Relaxed surfaces of Zn3SiAl6P4Se8 (P2)

Miller indices refer to the conventional cell with roughly a = 5.5 Å, b = 16.6 Å, c = 5.5 Å, beta = 90.1°. A slab's termination, or an adsorbate's site, needn't be the most stable one. Unless it was free, the lattice is the bulk crystal's, which may come from another functional.

A (010) slab (12 Al, 8 P, 16 Se, 2 Si and 6 Zn atoms), relaxed in r2SCAN with the first 22 atoms held:
44
Lattice="5.484 0 0 -0.0463 10.8406 0 0 0 30.5774" pbc="T T F"
P 1.367 1.361 11.184
P 4.093 4.059 11.184
P 1.344 6.781 11.184
P 4.07 9.48 11.184
Al 2.742 0 12.54
Al 2.719 5.42 12.54
Al -0.012 2.71 12.564
Al -0.035 8.13 12.564
Se 4.024 1.414 14.002
Se 1.437 4.006 14.002
Se 4.001 6.834 14.002
Se 1.413 9.427 14.002
Zn 0 0 15.398
Zn -0.023 5.42 15.398
Se 1.366 1.527 16.752
Se 4.095 3.893 16.752
Se 1.343 6.947 16.752
Se 4.072 9.314 16.752
Zn 2.742 0 18.154
Si -0.012 2.71 18.167
Zn 2.719 5.42 18.154
Si -0.035 8.13 18.167
Zn -0.035 8.13 8.11
Se 4.067 1.33 8.319
Se 1.394 4.09 8.319
Se 3.871 6.543 8.347
Se 1.544 9.718 8.347
Al 2.73 2.71 9.733
Al 5.396 0.15 9.818
Al 0.064 5.271 9.818
Al 2.707 8.13 9.853
P 4.094 6.848 19.433
P 1.32 9.413 19.433
P 4.192 1.381 19.472
P 1.269 4.039 19.472
Al 2.73 2.71 20.746
Al 0.02 5.595 20.817
Al 5.394 10.666 20.817
Al 2.707 8.13 20.903
Se 1.603 1.116 22.264
Zn -0.012 2.71 22.325
Se 3.858 4.304 22.264
Se 1.426 6.699 22.306
Se 3.989 9.562 22.306

A (010) slab (12 Al, 8 P, 16 Se, 2 Si and 6 Zn atoms), relaxed in r2SCAN with the first 18 atoms held:
44
Lattice="5.484 0 0 -0.0463 10.8406 0 0 0 29.2326" pbc="T T F"
P 1.367 1.361 11.184
P 4.093 4.059 11.184
P 1.344 6.781 11.184
P 4.07 9.48 11.184
Al 2.742 0 12.54
Al 2.719 5.42 12.54
Al -0.012 2.71 12.564
Al -0.035 8.13 12.564
Se 4.024 1.414 14.002
Se 1.437 4.006 14.002
Se 4.001 6.834 14.002
Se 1.413 9.427 14.002
Zn 0 0 15.398
Zn -0.023 5.42 15.398
Se 1.366 1.527 16.752
Se 4.095 3.893 16.752
Se 1.343 6.947 16.752
Se 4.072 9.314 16.752
Zn 1.156 1.573 5.685
Zn -0.035 8.135 8.086
Se 4.066 1.33 8.317
Se 1.394 4.091 8.319
Se 3.874 6.546 8.345
Se 1.546 9.718 8.345
Al 2.73 2.71 9.736
Al 5.399 0.146 9.817
Al 0.062 5.275 9.817
Al 2.707 8.13 9.852
Zn 2.718 5.42 18.142
Zn 2.742 0 18.207
Si 5.422 2.663 18.157
Si 0.015 8.177 18.158
P 1.269 3.99 19.384
P 4.168 6.85 19.384
P 4.135 1.395 19.525
P 1.303 9.446 19.524
Al 5.46 5.419 20.702
Al 2.548 2.629 20.812
Al 2.888 8.211 20.813
Al 0 -0.001 20.966
Se 3.602 4.544 22.163
Se 1.833 6.295 22.163
Se 1.302 1.42 22.363
Se 4.136 9.419 22.363
